Relaxed structures: amorphous P0.6Al0.4O2.1 on 4H-SiC

The learned potential PET-MAD made the insulator by melting and quenching. DFT then relaxed each cell, the stacks only partly.

A periodic stack with two interfaces, and hydrogen caps where the channel is cut (Al14C120H24O83P20Si120), relaxed in r2SCAN:
381
Lattice="9.2284 5.328 0 -9.2284 5.328 0 0 0 46.2502" pbc="T T T"
Si 1.541 2.625 -0.002
Si -1.536 7.98 0.024
Si -0.013 0.007 0.051
Si 3.072 5.329 0.062
Si 1.546 7.973 0.098
Si 4.611 7.984 0.092
C -7.685 4.437 0.585
C -4.582 4.432 0.62
C -1.528 4.429 0.62
C 1.53 4.434 0.565
C 4.607 4.416 0.559
C -6.15 7.086 0.632
C -3.079 7.117 0.628
C 0.006 7.091 0.623
C 6.15 7.09 0.592
C -1.538 9.761 0.647
C -0.004 1.765 0.667
C 3.078 7.096 0.716
Si -3.073 1.773 2.502
Si -0.001 1.773 2.525
Si -7.69 4.444 2.508
Si -4.603 4.441 2.51
Si -1.535 4.437 2.498
Si 1.533 4.437 2.49
Si 4.614 4.429 2.487
Si 7.688 4.439 2.521
Si -6.149 7.101 2.5
Si -3.08 7.108 2.502
Si -0.002 7.097 2.514
Si 3.076 7.101 2.563
C -1.538 0.888 3.142
C 1.538 0.888 3.142
C -6.152 3.552 3.142
C -3.076 3.552 3.142
C 0 3.552 3.142
C 3.076 3.552 3.142
C 6.152 3.552 3.142
C -4.614 6.216 3.142
C -1.538 6.216 3.142
C 1.538 6.216 3.142
C 4.614 6.216 3.142
C 0 8.88 3.142
Si -1.538 0.888 5.036
Si 1.538 0.888 5.036
Si -6.152 3.552 5.036
Si -3.076 3.552 5.036
Si 0 3.552 5.036
Si 3.076 3.552 5.036
Si 6.152 3.552 5.036
Si -4.614 6.216 5.036
Si -1.538 6.216 5.036
Si 1.538 6.216 5.036
Si 4.614 6.216 5.036
Si 0 8.88 5.036
C -3.076 1.776 5.666
C 0 1.776 5.666
C 3.076 1.776 5.666
C -7.69 4.44 5.666
C -4.614 4.44 5.666
C -1.538 4.44 5.666
C 1.538 4.44 5.666
C 4.614 4.44 5.666
C 7.69 4.44 5.666
C -3.076 7.104 5.666
C 0 7.104 5.666
C 3.076 7.104 5.666
Si -3.076 1.776 7.554
Si 0 1.776 7.554
Si 3.076 1.776 7.554
Si -7.69 4.44 7.554
Si -4.614 4.44 7.554
Si -1.538 4.44 7.554
Si 1.538 4.44 7.554
Si 4.614 4.44 7.554
Si 7.69 4.44 7.554
Si -3.076 7.104 7.554
Si 0 7.104 7.554
Si 3.076 7.104 7.554
C 0 0 8.178
C -4.614 2.664 8.178
C -1.538 2.664 8.178
C 1.538 2.664 8.178
C 4.614 2.664 8.178
C -6.152 5.328 8.178
C -3.076 5.328 8.178
C 0 5.328 8.178
C 3.076 5.328 8.178
C 6.152 5.328 8.178
C -1.538 7.992 8.178
C 1.538 7.992 8.178
Si 0 0 10.071
Si -4.614 2.664 10.071
Si -1.538 2.664 10.071
Si 1.538 2.664 10.071
Si 4.614 2.664 10.071
Si -6.152 5.328 10.071
Si -3.076 5.328 10.071
Si 0 5.328 10.071
Si 3.076 5.328 10.071
Si 6.152 5.328 10.071
Si -1.538 7.992 10.071
Si 1.538 7.992 10.071
C -3.076 1.776 10.702
C 0 1.776 10.702
C 3.076 1.776 10.702
C -7.69 4.44 10.702
C -4.614 4.44 10.702
C -1.538 4.44 10.702
C 1.538 4.44 10.702
C 4.614 4.44 10.702
C 7.69 4.44 10.702
C -3.076 7.104 10.702
C 0 7.104 10.702
C 3.076 7.104 10.702
H -3.076 1.776 11.772
H 0 1.776 11.772
H 3.076 1.776 11.772
H -7.69 4.44 11.772
H -4.614 4.44 11.772
H -1.538 4.44 11.772
H 1.538 4.44 11.772
H 4.614 4.44 11.772
H 7.69 4.44 11.772
H -3.076 7.104 11.772
H 0 7.104 11.772
H 3.076 7.104 11.772
H -3.076 1.776 15.632
H 0 1.776 15.632
H 3.076 1.776 15.632
H -7.69 4.44 15.632
H -4.614 4.44 15.632
H -1.538 4.44 15.632
H 1.538 4.44 15.632
H 4.614 4.44 15.632
H 7.69 4.44 15.632
H -3.076 7.104 15.632
H 0 7.104 15.632
H 3.076 7.104 15.632
C -3.076 1.776 16.702
C 0 1.776 16.702
C 3.076 1.776 16.702
C -7.69 4.44 16.702
C -4.614 4.44 16.702
C -1.538 4.44 16.702
C 1.538 4.44 16.702
C 4.614 4.44 16.702
C 7.69 4.44 16.702
C -3.076 7.104 16.702
C 0 7.104 16.702
C 3.076 7.104 16.702
Si 0 0 17.333
Si -4.614 2.664 17.333
Si -1.538 2.664 17.333
Si 1.538 2.664 17.333
Si 4.614 2.664 17.333
Si -6.152 5.328 17.333
Si -3.076 5.328 17.333
Si 0 5.328 17.333
Si 3.076 5.328 17.333
Si 6.152 5.328 17.333
Si -1.538 7.992 17.333
Si 1.538 7.992 17.333
C 0 0 19.227
C -4.614 2.664 19.227
C -1.538 2.664 19.227
C 1.538 2.664 19.227
C 4.614 2.664 19.227
C -6.152 5.328 19.227
C -3.076 5.328 19.227
C 0 5.328 19.227
C 3.076 5.328 19.227
C 6.152 5.328 19.227
C -1.538 7.992 19.227
C 1.538 7.992 19.227
Si -3.076 1.776 19.85
Si 0 1.776 19.85
Si 3.076 1.776 19.85
Si -7.69 4.44 19.85
Si -4.614 4.44 19.85
Si -1.538 4.44 19.85
Si 1.538 4.44 19.85
Si 4.614 4.44 19.85
Si 7.69 4.44 19.85
Si -3.076 7.104 19.85
Si 0 7.104 19.85
Si 3.076 7.104 19.85
C -3.076 1.776 21.738
C 0 1.776 21.738
C 3.076 1.776 21.738
C -7.69 4.44 21.738
C -4.614 4.44 21.738
C -1.538 4.44 21.738
C 1.538 4.44 21.738
C 4.614 4.44 21.738
C 7.69 4.44 21.738
C -3.076 7.104 21.738
C 0 7.104 21.738
C 3.076 7.104 21.738
Si -1.538 0.888 22.368
Si 1.538 0.888 22.368
Si -6.152 3.552 22.368
Si -3.076 3.552 22.368
Si 0 3.552 22.368
Si 3.076 3.552 22.368
Si 6.152 3.552 22.368
Si -4.614 6.216 22.368
Si -1.538 6.216 22.368
Si 1.538 6.216 22.368
Si 4.614 6.216 22.368
Si 0 8.88 22.368
C -1.538 0.888 24.262
C 1.538 0.888 24.262
C -6.152 3.552 24.262
C -3.076 3.552 24.262
C 0 3.552 24.262
C 3.076 3.552 24.262
C 6.152 3.552 24.262
C -4.614 6.216 24.262
C -1.538 6.216 24.262
C 1.538 6.216 24.262
C 4.614 6.216 24.262
C 0 8.88 24.262
Si -1.531 4.44 24.845
Si -3.071 1.779 24.86
Si 0.007 1.784 24.895
Si 3.067 1.771 24.879
Si -4.62 4.437 24.887
Si 4.609 4.428 24.893
Si 1.54 4.451 24.926
Si -3.067 7.105 24.875
Si -0.004 7.108 24.946
Si 3.064 7.111 24.907
Si -1.539 9.766 24.883
Si 1.535 9.767 24.876
C -3.071 1.788 26.735
C 3.059 1.769 26.743
C -1.526 4.443 26.687
C 1.514 9.78 26.7
C 0.007 1.818 26.795
C -4.62 4.445 26.801
C 4.607 4.402 26.818
C 7.673 4.454 26.77
C -3.057 7.103 26.764
C 3.052 7.126 26.811
C 1.544 4.477 26.898
C -0.023 7.117 26.926
Si -1.539 2.693 27.335
Si -3.052 5.314 27.292
Si 6.154 5.341 27.32
Si 4.609 7.994 27.342
Si -0.001 0.021 27.37
Si 1.569 2.666 27.444
Si -6.21 5.318 27.404
Si 3.113 5.369 27.444
Si -4.628 7.898 27.355
Si -0.054 5.315 27.465
Si -1.576 8.045 27.468
Si 1.519 8.09 27.539
O -0.011 0.03 28.946
O -2.828 5.193 28.93
O -1.647 2.944 29.001
O -6.342 5.301 28.986
O 5.982 5.531 28.983
O -4.582 7.463 28.952
O 4.706 7.733 29.013
O 1.765 2.777 29.056
O -0.376 5.066 29.125
O 3.488 5.548 29.132
O -1.859 8.295 29.101
O 1.519 8.38 29.106
P 4.776 6.296 29.614
P -1.697 4.382 29.664
Al -7.833 4.79 29.865
P -4.633 7.118 30.459
P 1.773 2.513 30.636
P -1.896 8.082 30.66
O 1.514 1.065 30.862
O -4.415 5.712 30.889
O 3.395 2.606 30.99
O -3.453 7.971 31.02
O -2.074 4.265 31.091
O 5.012 6.372 31.08
O -1.082 6.977 31.117
O 0.529 9.65 31.349
O 1.083 3.568 31.354
O -1.836 9.456 31.413
O -1.274 1.049 31.902
P 8.599 4.974 32.082
Al 6.248 6.885 32.331
Al -3.492 4.956 32.475
O -3.838 3.116 32.84
O -2.021 5.556 33.401
O -4.637 5.912 33.417
O 6.029 5.639 33.544
O -0.36 10.04 33.546
O 4.245 3.827 33.788
O -0.415 7.43 33.996
O 2.403 8.7 34.04
Al 3.998 8.101 34.09
O 3.771 6.317 34.163
Al -4.665 7.422 34.21
P 4.775 5.167 34.304
P -1.72 6.733 34.3
Al 0.716 8.787 34.331
O -2.901 7.678 34.5
O 3.276 1.926 35.506
O -4.108 3.083 35.513
O 5.17 4.963 35.781
O -1.539 6.129 35.789
O 0.803 2.295 36.009
O -1.62 3.002 36.008
O 0.431 9.444 35.961
O 0.293 4.583 36.316
O 0.799 6.99 36.542
P 2.249 1.877 36.586
P -3.119 3.063 36.643
P -0.268 6.026 36.731
P -0.251 3.191 36.814
O -7.239 5.714 36.994
P 0.589 10.246 37.199
Al 5.169 5.617 37.366
O -3.217 4.332 37.471
O 6.006 7.149 37.506
O -0.544 0.332 37.721
O 3.507 6.157 37.719
O 2.584 2.692 37.788
O -0.921 5.886 38.11
O -0.34 3.06 38.256
O -3.299 7.225 38.286
O 1.207 9.281 38.367
O 5.707 4.387 38.513
Al -2.605 5.602 38.514
P 2.829 6.071 39.069
O 1.521 7.017 39.164
P -3.673 8.372 39.21
O 2.218 4.746 39.297
Al 2.439 3.004 39.616
P 1.24 8.463 39.636
O 4.236 2.878 39.886
O 1.683 1.389 40.084
O -2.966 5.245 40.141
O 3.785 6.627 40.119
O -0.18 8.445 40.261
O -2.603 8.35 40.424
O 2.296 8.901 40.604
Al 3.683 7.956 41.258
O 1.932 3.344 41.367
P -1.36 8.301 41.353
O -4.141 3.548 41.483
P 1.592 1.864 41.565
P -3.291 4.831 41.582
O -1.206 7.025 42.1
O 0.198 1.644 42.197
O -1.365 9.539 42.208
O -1.995 4.567 42.327
O -4.074 5.95 42.258
O -6.607 6.479 42.417
O 3.05 7.156 42.645
Al -5.258 6.425 43.543
Al -1.54 5.782 43.574
Al -0.007 1.819 43.921
Al -1.559 9.701 43.977
P 3.068 7.115 44.142
O -4.721 7.78 44.537
O 1.417 2.482 44.648
O -1.407 2.573 44.615
O 6.281 5.193 44.589
O -5.959 5.256 44.628
O -0.139 5.448 44.551
O 9.044 5.402 44.595
O -2.923 5.514 44.632
O 3.061 5.649 44.633
O -1.453 8.079 44.629
O 1.8 7.841 44.665
O 4.348 7.82 44.663
Si -4.634 7.941 46.15
Si -1.529 2.66 46.227
Si -6.112 5.318 46.22
Si -0.022 5.324 46.167
Si 6.151 5.307 46.206
Si -3.039 5.35 46.234

A periodic stack with two interfaces, and hydrogen caps where the channel is cut (Al14C120H24O83P20Si120), relaxed in r2SCAN:
381
Lattice="9.2284 5.328 0 -9.2284 5.328 0 0 0 45.456" pbc="T T T"
Si 0.01 5.295 0.014
Si 6.172 5.372 0.002
Si -1.576 7.997 0.029
Si 0.012 10.603 0.005
Si -1.528 2.651 0.085
Si 1.531 2.674 0.083
Si 4.644 2.699 0.059
Si -3.127 5.308 0.095
C 0.001 7.101 0.489
C 0.009 1.738 0.644
C -3.069 1.806 0.635
C 3.089 1.815 0.612
C -4.649 4.439 0.636
C -1.549 4.445 0.633
C 1.545 4.446 0.642
C 4.636 4.456 0.628
C 1.548 9.742 0.587
C -1.534 9.758 0.634
C -3.081 7.09 0.66
C 3.087 7.094 0.671
Si -3.079 1.782 2.517
Si 0.001 1.762 2.532
Si 3.079 1.786 2.52
Si -4.628 4.433 2.515
Si -1.542 4.441 2.532
Si 1.544 4.446 2.522
Si 4.617 4.447 2.511
Si -3.078 7.103 2.541
Si 0.007 7.104 2.474
Si 3.078 7.105 2.509
Si -1.536 9.765 2.518
Si 1.544 9.754 2.487
C -1.538 0.888 3.142
C 1.538 0.888 3.142
C -6.152 3.552 3.142
C -3.076 3.552 3.142
C 0 3.552 3.142
C 3.076 3.552 3.142
C 6.152 3.552 3.142
C -4.614 6.216 3.142
C -1.538 6.216 3.142
C 1.538 6.216 3.142
C 4.614 6.216 3.142
C 0 8.88 3.142
Si -1.538 0.888 5.036
Si 1.538 0.888 5.036
Si -6.152 3.552 5.036
Si -3.076 3.552 5.036
Si 0 3.552 5.036
Si 3.076 3.552 5.036
Si 6.152 3.552 5.036
Si -4.614 6.216 5.036
Si -1.538 6.216 5.036
Si 1.538 6.216 5.036
Si 4.614 6.216 5.036
Si 0 8.88 5.036
C -3.076 1.776 5.666
C 0 1.776 5.666
C 3.076 1.776 5.666
C -7.69 4.44 5.666
C -4.614 4.44 5.666
C -1.538 4.44 5.666
C 1.538 4.44 5.666
C 4.614 4.44 5.666
C 7.69 4.44 5.666
C -3.076 7.104 5.666
C 0 7.104 5.666
C 3.076 7.104 5.666
Si -3.076 1.776 7.554
Si 0 1.776 7.554
Si 3.076 1.776 7.554
Si -7.69 4.44 7.554
Si -4.614 4.44 7.554
Si -1.538 4.44 7.554
Si 1.538 4.44 7.554
Si 4.614 4.44 7.554
Si 7.69 4.44 7.554
Si -3.076 7.104 7.554
Si 0 7.104 7.554
Si 3.076 7.104 7.554
C 0 0 8.178
C -4.614 2.664 8.178
C -1.538 2.664 8.178
C 1.538 2.664 8.178
C 4.614 2.664 8.178
C -6.152 5.328 8.178
C -3.076 5.328 8.178
C 0 5.328 8.178
C 3.076 5.328 8.178
C 6.152 5.328 8.178
C -1.538 7.992 8.178
C 1.538 7.992 8.178
Si 0 0 10.071
Si -4.614 2.664 10.071
Si -1.538 2.664 10.071
Si 1.538 2.664 10.071
Si 4.614 2.664 10.071
Si -6.152 5.328 10.071
Si -3.076 5.328 10.071
Si 0 5.328 10.071
Si 3.076 5.328 10.071
Si 6.152 5.328 10.071
Si -1.538 7.992 10.071
Si 1.538 7.992 10.071
C -3.076 1.776 10.702
C 0 1.776 10.702
C 3.076 1.776 10.702
C -7.69 4.44 10.702
C -4.614 4.44 10.702
C -1.538 4.44 10.702
C 1.538 4.44 10.702
C 4.614 4.44 10.702
C 7.69 4.44 10.702
C -3.076 7.104 10.702
C 0 7.104 10.702
C 3.076 7.104 10.702
H -3.076 1.776 11.772
H 0 1.776 11.772
H 3.076 1.776 11.772
H -7.69 4.44 11.772
H -4.614 4.44 11.772
H -1.538 4.44 11.772
H 1.538 4.44 11.772
H 4.614 4.44 11.772
H 7.69 4.44 11.772
H -3.076 7.104 11.772
H 0 7.104 11.772
H 3.076 7.104 11.772
H -3.076 1.776 15.632
H 0 1.776 15.632
H 3.076 1.776 15.632
H -7.69 4.44 15.632
H -4.614 4.44 15.632
H -1.538 4.44 15.632
H 1.538 4.44 15.632
H 4.614 4.44 15.632
H 7.69 4.44 15.632
H -3.076 7.104 15.632
H 0 7.104 15.632
H 3.076 7.104 15.632
C -3.076 1.776 16.702
C 0 1.776 16.702
C 3.076 1.776 16.702
C -7.69 4.44 16.702
C -4.614 4.44 16.702
C -1.538 4.44 16.702
C 1.538 4.44 16.702
C 4.614 4.44 16.702
C 7.69 4.44 16.702
C -3.076 7.104 16.702
C 0 7.104 16.702
C 3.076 7.104 16.702
Si 0 0 17.333
Si -4.614 2.664 17.333
Si -1.538 2.664 17.333
Si 1.538 2.664 17.333
Si 4.614 2.664 17.333
Si -6.152 5.328 17.333
Si -3.076 5.328 17.333
Si 0 5.328 17.333
Si 3.076 5.328 17.333
Si 6.152 5.328 17.333
Si -1.538 7.992 17.333
Si 1.538 7.992 17.333
C 0 0 19.227
C -4.614 2.664 19.227
C -1.538 2.664 19.227
C 1.538 2.664 19.227
C 4.614 2.664 19.227
C -6.152 5.328 19.227
C -3.076 5.328 19.227
C 0 5.328 19.227
C 3.076 5.328 19.227
C 6.152 5.328 19.227
C -1.538 7.992 19.227
C 1.538 7.992 19.227
Si -3.076 1.776 19.85
Si 0 1.776 19.85
Si 3.076 1.776 19.85
Si -7.69 4.44 19.85
Si -4.614 4.44 19.85
Si -1.538 4.44 19.85
Si 1.538 4.44 19.85
Si 4.614 4.44 19.85
Si 7.69 4.44 19.85
Si -3.076 7.104 19.85
Si 0 7.104 19.85
Si 3.076 7.104 19.85
C -3.076 1.776 21.738
C 0 1.776 21.738
C 3.076 1.776 21.738
C -7.69 4.44 21.738
C -4.614 4.44 21.738
C -1.538 4.44 21.738
C 1.538 4.44 21.738
C 4.614 4.44 21.738
C 7.69 4.44 21.738
C -3.076 7.104 21.738
C 0 7.104 21.738
C 3.076 7.104 21.738
Si -1.538 0.888 22.369
Si 1.538 0.888 22.369
Si -6.152 3.552 22.369
Si -3.076 3.552 22.369
Si 0 3.552 22.369
Si 3.076 3.552 22.369
Si 6.152 3.552 22.369
Si -4.614 6.216 22.369
Si -1.538 6.216 22.369
Si 1.538 6.216 22.369
Si 4.614 6.216 22.369
Si 0 8.88 22.369
C -1.538 0.888 24.262
C 1.538 0.888 24.262
C -6.152 3.552 24.262
C -3.076 3.552 24.262
C 0 3.552 24.262
C 3.076 3.552 24.262
C 6.152 3.552 24.262
C -4.614 6.216 24.262
C -1.538 6.216 24.262
C 1.538 6.216 24.262
C 4.614 6.216 24.262
C 0 8.88 24.262
Si -3.072 1.778 24.878
Si -0.001 1.776 24.898
Si -4.61 4.437 24.922
Si -1.537 4.438 24.898
Si 1.534 4.439 24.901
Si 4.613 4.428 24.871
Si 7.678 4.441 24.881
Si -6.152 7.102 24.851
Si -3.068 7.111 24.923
Si 0.004 7.106 24.893
Si 3.071 7.103 24.867
Si 1.535 9.765 24.91
C -3.07 1.778 26.746
C 4.599 4.406 26.741
C -6.156 7.094 26.682
C 3.068 7.095 26.727
C -0.002 1.774 26.802
C -1.531 4.433 26.759
C 1.526 4.438 26.817
C 7.649 4.456 26.765
C 0.021 7.12 26.771
C 1.523 9.76 26.847
C -4.612 4.432 26.872
C -3.054 7.129 26.856
Si 3.08 5.316 27.332
Si 1.558 2.644 27.362
Si -1.544 2.673 27.422
Si -0.021 5.35 27.432
Si 6.094 5.34 27.351
Si 9.173 5.332 27.39
Si -6.162 5.364 27.388
Si 4.611 7.941 27.367
Si -4.656 7.962 27.389
Si -1.476 8.037 27.424
Si 1.566 7.96 27.417
Si -3.026 5.333 27.47
O 1.767 2.506 28.992
O 4.272 2.497 29.024
O -1.58 2.672 29.024
O 8.899 5.282 29.014
O 3.295 5.397 28.968
O 5.804 5.438 28.997
O -0.097 5.509 29.016
O -6.21 5.647 29.02
O 4.542 7.58 28.988
O -2.847 5.394 29.056
O 1.765 7.848 29.077
O -1.116 8.257 29.05
P 2.998 1.781 29.705
P 4.529 6.113 29.661
P -0.809 9.509 30.037
Al -1.452 5.362 30.094
P 1.685 8.101 30.617
P -1.558 2.595 30.673
O 0.627 9.246 30.734
O -3.066 2.676 30.983
O -1.018 3.989 31.042
O 7.371 4.316 31.011
O -0.793 1.453 31.125
O 2.917 1.745 31.139
O 4.371 6.139 31.099
O 3.011 8.591 31.149
O 1.08 6.898 31.334
O -3.993 5.253 31.396
Al -4.455 3.512 31.582
O -1.748 6.426 31.602
P -3.346 6.421 32.14
O -3.84 7.772 32.15
Al -0.204 6.69 32.594
O -4.221 3.496 33.341
O 0.049 8.176 33.486
O -0.275 5.348 33.67
O -3.217 5.846 33.665
O -0.137 2.76 33.776
P -3.516 4.436 34.302
P -0.494 3.998 34.432
O 2.158 9.222 34.525
O -2.151 3.936 34.767
P 0.748 8.639 34.763
O -0.078 9.766 35.405
O -4.448 4.609 35.5
O 0.973 7.443 35.681
Al -5.885 3.611 35.786
O 0.028 4.271 35.843
O 3.689 7.271 35.992
O 2.333 5.239 36.409
Al 0.565 5.852 36.396
O -1.231 6.502 36.404
O 4.854 5.368 36.93
P 3.43 6.108 36.94
Al -0.507 10.267 37
O -3.233 7.731 37.229
O -6.062 6.722 37.3
O -6.619 3.915 37.398
O 7.267 5.75 37.413
P -1.752 7.46 37.428
O 0.713 0.747 37.74
O -3.51 2.294 37.657
O -0.922 8.705 37.679
P 5.896 6.126 37.9
Al -4.384 6.674 38.029
O 0.625 6.072 38.195
P -7.184 6.501 38.285
O -3.823 5.124 38.396
O 3.21 6.479 38.414
Al -3.666 3.513 38.926
P -6.599 3.843 38.91
O -1.682 6.739 38.875
O 1.924 2.424 39.247
O -6.661 5.414 39.329
O 5.521 5.665 39.301
P -0.404 5.885 39.261
O -0.784 4.425 39.359
O -4.785 7.719 39.428
O 1.355 8.63 39.506
O -5.355 3.31 39.573
O -2.71 2.725 40.13
P 3.228 2.921 40.146
Al 3.838 6.097 40.14
O 3.118 4.402 40.255
O -0.036 6.402 40.64
Al -1.405 3.562 40.72
Al 1.021 7.739 41.015
O 2.543 6.979 41.281
O 3.097 2.235 41.502
O -7.951 5.625 41.72
O 8.003 5.791 41.734
O 4.753 6.298 41.702
O 0.008 3.295 41.789
O -2.226 4.635 41.847
O -4.768 5.069 41.816
O 6.09 3.867 41.874
O -0.043 8.879 41.874
O -3.121 6.865 41.996
Al 6.257 5.627 42.157
Al -6.305 5.965 42.205
P -0.011 10.348 42.256
P -3.401 5.355 42.376
Al 3.387 6.906 42.879
P -3.12 8.131 42.905
P 0.015 3.457 43.275
O 1.855 7.819 43.729
O -0.001 4.928 43.791
O 3.129 5.404 43.833
O 4.543 7.94 43.826
O -4.369 8.047 43.822
O -1.862 8.03 43.808
O -0.01 10.507 43.811
O -1.256 2.76 43.867
O 1.279 2.763 43.855
O -3.283 5.33 43.903
O 6.307 5.465 43.885
O -6.252 5.615 43.869
Si 1.625 7.956 45.31
Si -6.172 5.357 45.436
Si 3.1 5.351 45.425
Si 4.59 7.985 45.421
